Relaxed structures from a DFT study of interstitial F in amorphous In-Ga oxide (In:Ga = 3:1)

They can include metastable forms and reference structures, such as a clean host or a free molecule. Learned potentials proposed many of the starting structures, and made any amorphous part.

A periodic cell (FGa18In54O108, charge -1), relaxed in r2SCAN:
181
Lattice="13.2593 0 0 0 13.2593 0 0 0 13.2593" pbc="T T T"
In 4.924 10.445 0.04
O 1.587 7.719 0.125
O 9.757 12.451 0.127
In 4.371 1.316 0.309
O 2.104 2.35 0.274
Ga 5.393 4.57 0.373
O 0.234 0.023 0.528
In 3.495 7.082 0.513
In 8.472 10.64 0.474
O 0.256 4.751 0.783
O 11.438 6.819 0.841
In 11.579 11.446 0.848
Ga 1.974 4.062 0.909
O 7.228 4.157 0.946
O 5.394 6.319 0.886
Ga 1.538 11.955 1.013
O 10.302 9.736 1.058
O 10.132 4.478 1.24
O 8.742 6.739 1.24
O 3.139 13.133 1.202
In 6.854 7.654 1.331
O 4.795 3.112 1.408
O 0.164 10.642 1.42
O 6.003 0.556 1.503
O 11.706 2.097 1.545
O 8.67 1.206 1.854
In 6.907 2.371 2.126
Ga 8.453 5.064 2.13
O 4.664 10.584 2.051
In 12.065 5.179 2.305
In 10.376 8.055 2.314
O 7.821 11.343 2.313
In 12.914 0.671 2.472
O 2.588 4.644 2.542
O 3.256 7.479 2.569
In 10.166 2.537 2.848
In 5.876 12.116 2.813
O 11.24 12.533 2.753
O 1.29 12.454 2.938
Ga 2.847 0.243 2.975
O 6.287 8.522 3.066
O 0.273 6.451 3.208
In 8.985 12.805 3.15
O 8.423 3.597 3.287
Ga 2.081 6.255 3.327
O 2.452 1.912 3.523
In 4.002 3.32 3.51
In 4.206 9.061 3.533
In 0.201 10.469 3.53
O 10.767 6.368 3.626
O 11.793 9.077 3.629
O 11.63 3.764 3.771
O 7.707 6.015 3.859
O 6.044 2.482 3.978
O 8.963 8.473 4.016
O 4.276 12.978 3.976
O 2.012 9.587 4.177
O 5.018 4.954 4.277
O 9.925 1.109 4.423
O 7.045 12.902 4.414
O 12.662 1.127 4.483
Ga 7.129 7.785 4.549
In 6.897 4.217 4.946
In 12.464 6.985 4.92
In 10.312 9.819 4.868
Ga 11.345 12.995 4.885
O 9.648 11.788 4.952
Ga 12.594 2.937 5.072
O 2.463 6.258 5.121
O 4.654 10.384 5.083
O 12.567 11.554 5.123
O 1.1 3.316 5.289
In 9.365 6.22 5.27
O 5.228 7.736 5.279
Ga 4.316 6.139 5.466
In 5.876 1.125 5.585
Ga 2.268 1.945 5.631
O 4.069 2.381 5.648
In 3.432 11.946 5.617
O 1.972 0.176 5.898
Ga 1.675 9.097 5.921
O 8.734 4.136 6.031
O 13.192 8.579 6.013
In 9.472 2.096 6.185
O 12.952 5.348 6.208
In 7.83 11.961 6.158
O 7.912 7.454 6.317
O 11.441 2.909 6.527
O 10.889 6.951 6.455
F 6.293 5.595 6.582
O 7.779 0.746 6.728
In 1.621 4.828 6.725
O 1.899 10.866 6.721
O 11.361 0.035 6.806
In 5.138 9.33 6.82
O 7.146 10.115 6.775
In 0.363 12.485 6.803
O 5.016 12.827 6.755
O 6.371 2.997 6.886
O 10.328 9.83 6.904
O 3.809 5.28 7.071
O 3.004 8.473 7.057
O 2.321 2.824 7.537
In 4.433 3.334 7.596
In 11.479 4.975 7.608
In 11.803 8.52 7.781
Ga 7.076 6.882 7.928
In 10.864 11.623 8.078
In 7.896 3.744 8.216
O 8.764 11.871 8.227
O 9.547 2.025 8.312
O 5.466 7.826 8.32
In 8.552 9.646 8.309
O 12.902 11.257 8.344
In 11.704 1.633 8.374
O 0.343 0.685 8.519
O 9.593 4.904 8.503
In 3.411 6.898 8.452
O 4.372 10.536 8.486
Ga 4.646 12.389 8.482
O 1.623 5.793 8.611
O 0.428 8.691 8.655
In 2.109 9.968 8.655
In 8.095 0.636 8.912
O 12.27 3.556 8.994
O 6.899 5.398 9.093
O 11.688 6.655 9.118
O 8.424 7.69 9.126
O 3.045 12.938 9.142
In 2.142 1.597 9.267
O 10.642 9.69 9.354
O 6 13.222 9.502
O 4.252 2.572 9.554
O 11.201 13.088 9.747
O 7.197 2.478 9.835
In 0.409 7.028 9.789
O 7 9.905 9.933
O 2.922 8.434 9.996
O 4.139 5.757 10.052
In 9.787 6.189 10.055
In 13.194 12.279 10.181
In 4.966 9.007 10.279
O 1.556 10.821 10.498
Ga 5.509 1.619 10.565
Ga 5.893 5.778 10.587
O 1.61 3 10.718
In 12.946 3.936 10.847
In 6.745 11.72 10.875
O 8.314 13.127 10.895
In 2.835 4.57 10.997
O 1.273 0.287 11.206
O 6.198 7.47 11.152
O 4.759 10.98 11.241
In 3.001 12.275 11.231
O 0.904 5.625 11.284
In 7.989 8.515 11.284
In 11.186 9.28 11.348
In 10.129 12.239 11.323
O 13.015 8.259 11.527
O 4.154 0.712 11.621
O 8.729 5.285 11.726
O 9.909 7.567 11.726
O 9.212 10.28 11.668
In 7.73 3.439 11.819
O 5.811 4.415 11.817
O 11.963 11.25 11.866
O 12.522 2.216 11.964
O 11.404 4.945 12.011
In 1.876 9.236 11.973
O 6.386 1.791 12.312
O 9.218 2.145 12.431
O 4.017 8.71 12.545
Ga 0.804 1.419 12.595
In 13.185 6.584 12.947
O 6.806 11.87 12.949
Ga 10.019 5.989 13.015
O 2.531 11.039 12.996
In 7.944 0.509 13.147
In 10.962 2.999 13.071
O 3.268 4.979 13.055
O 7.032 9.151 13.201

A periodic cell (FGa18In54O108, charge -1), relaxed in HSE06:
181
Lattice="13.2593 0 0 0 13.2593 0 0 0 13.2593" pbc="T T T"
In 4.943 10.419 0.041
O 1.581 7.724 0.091
O 9.761 12.44 0.11
In 4.366 1.322 0.313
O 2.098 2.379 0.255
Ga 5.425 4.58 0.375
O 0.235 0.037 0.524
In 3.48 7.087 0.531
In 8.463 10.65 0.478
O 0.268 4.793 0.812
O 11.431 6.829 0.839
In 11.551 11.401 0.847
Ga 1.976 4.08 0.908
O 5.386 6.329 0.875
O 7.226 4.154 0.977
Ga 1.524 11.971 1.009
O 10.262 9.734 1.092
O 10.139 4.49 1.246
O 8.732 6.733 1.245
O 3.121 13.162 1.201
In 6.854 7.647 1.325
O 4.792 3.125 1.387
O 0.143 10.666 1.433
O 5.984 0.579 1.506
O 11.67 2.08 1.547
O 8.659 1.196 1.858
O 4.698 10.583 2.043
In 6.914 2.368 2.128
Ga 8.464 5.056 2.132
In 12.063 5.194 2.31
In 10.376 8.05 2.324
O 7.81 11.373 2.305
In 12.865 0.635 2.449
O 2.605 4.648 2.54
O 3.236 7.488 2.579
O 11.212 12.514 2.741
In 5.871 12.144 2.798
In 10.168 2.532 2.866
O 1.273 12.475 2.922
Ga 2.83 0.25 2.975
O 6.27 8.482 3.062
O 0.274 6.434 3.245
In 8.982 12.805 3.155
O 8.435 3.588 3.286
Ga 2.083 6.243 3.343
O 2.498 1.923 3.547
In 4.025 3.328 3.499
In 4.207 9.067 3.521
In 0.186 10.47 3.531
O 10.779 6.377 3.638
O 11.767 9.109 3.627
O 11.644 3.762 3.758
O 7.716 5.997 3.869
O 6.053 2.479 3.978
O 8.953 8.461 4.011
O 4.25 12.939 3.958
O 1.982 9.589 4.178
O 5.028 4.938 4.305
O 9.915 1.104 4.436
O 12.636 1.123 4.446
O 7.03 12.894 4.424
Ga 7.115 7.758 4.544
In 12.473 6.951 4.95
In 10.282 9.806 4.865
O 9.645 11.779 4.947
Ga 11.346 12.987 4.892
In 6.906 4.207 4.951
Ga 12.593 2.916 5.058
O 2.473 6.219 5.13
O 4.605 10.358 5.095
O 12.592 11.574 5.117
O 1.087 3.299 5.317
In 9.363 6.228 5.265
O 5.226 7.725 5.286
Ga 4.319 6.128 5.482
In 5.886 1.126 5.596
Ga 2.286 1.948 5.626
In 3.43 11.952 5.62
O 4.089 2.365 5.666
O 1.971 0.179 5.896
Ga 1.666 9.111 5.923
O 8.738 4.129 6.026
O 13.191 8.558 6.016
In 9.471 2.103 6.189
In 7.842 11.968 6.155
O 12.965 5.357 6.269
O 7.905 7.448 6.303
O 11.445 2.899 6.517
O 10.885 6.928 6.45
F 6.307 5.588 6.597
O 7.776 0.742 6.732
In 1.627 4.815 6.749
O 1.906 10.869 6.735
O 11.39 0.018 6.809
In 5.134 9.332 6.813
O 7.14 10.137 6.787
In 0.374 12.488 6.807
O 4.997 12.837 6.755
O 6.381 3.005 6.886
O 10.34 9.824 6.895
O 3.816 5.28 7.091
O 2.986 8.473 7.067
O 2.335 2.836 7.537
In 4.441 3.329 7.59
In 11.469 4.953 7.62
In 11.794 8.504 7.764
Ga 7.072 6.896 7.922
In 10.888 11.613 8.079
In 7.883 3.756 8.212
O 8.797 11.875 8.203
O 9.567 1.997 8.297
O 5.463 7.837 8.306
In 8.554 9.671 8.307
In 11.715 1.62 8.361
O 12.921 11.276 8.353
O 0.355 0.697 8.519
O 9.586 4.89 8.505
In 3.409 6.904 8.461
O 4.385 10.538 8.485
Ga 4.648 12.394 8.482
O 1.627 5.814 8.626
O 0.404 8.69 8.662
In 2.093 9.952 8.659
In 8.114 0.631 8.906
O 12.24 3.539 9.008
O 6.917 5.422 9.105
O 11.658 6.654 9.109
O 8.416 7.717 9.107
O 3.062 12.949 9.165
In 2.158 1.607 9.26
O 10.64 9.693 9.337
O 4.284 2.512 9.508
O 6.016 13.208 9.5
O 7.223 2.477 9.816
In 0.367 7.022 9.779
O 11.221 13.064 9.757
O 7.021 9.934 9.939
O 4.137 5.741 10.046
In 9.743 6.206 10.028
O 2.952 8.451 9.996
In 4.986 9.045 10.229
In 13.208 12.282 10.185
O 1.571 10.818 10.498
Ga 5.519 1.597 10.557
Ga 5.885 5.799 10.587
O 1.621 3.035 10.674
In 12.933 3.917 10.848
In 6.745 11.737 10.886
O 8.339 13.111 10.872
In 2.775 4.642 11.005
O 6.193 7.505 11.118
O 1.277 0.289 11.21
In 3.006 12.28 11.239
O 0.853 5.627 11.273
In 7.983 8.535 11.286
In 11.184 9.263 11.315
O 4.771 10.973 11.26
In 10.138 12.211 11.317
O 12.99 8.239 11.514
O 4.179 0.697 11.64
O 8.755 5.263 11.71
O 9.89 7.56 11.702
O 9.225 10.261 11.68
In 7.741 3.43 11.78
O 5.852 4.447 11.827
O 11.954 11.22 11.868
O 12.534 2.23 11.988
O 11.417 4.919 12.046
In 1.909 9.245 11.973
O 6.413 1.788 12.285
O 9.218 2.16 12.443
Ga 0.809 1.419 12.601
O 4.004 8.711 12.584
In 13.177 6.595 12.948
O 6.833 11.889 12.944
O 3.237 5.015 13.045
Ga 10.028 5.977 13.004
O 2.515 11.056 12.994
In 7.972 0.519 13.134
In 10.961 3 13.082
O 7.032 9.155 13.212
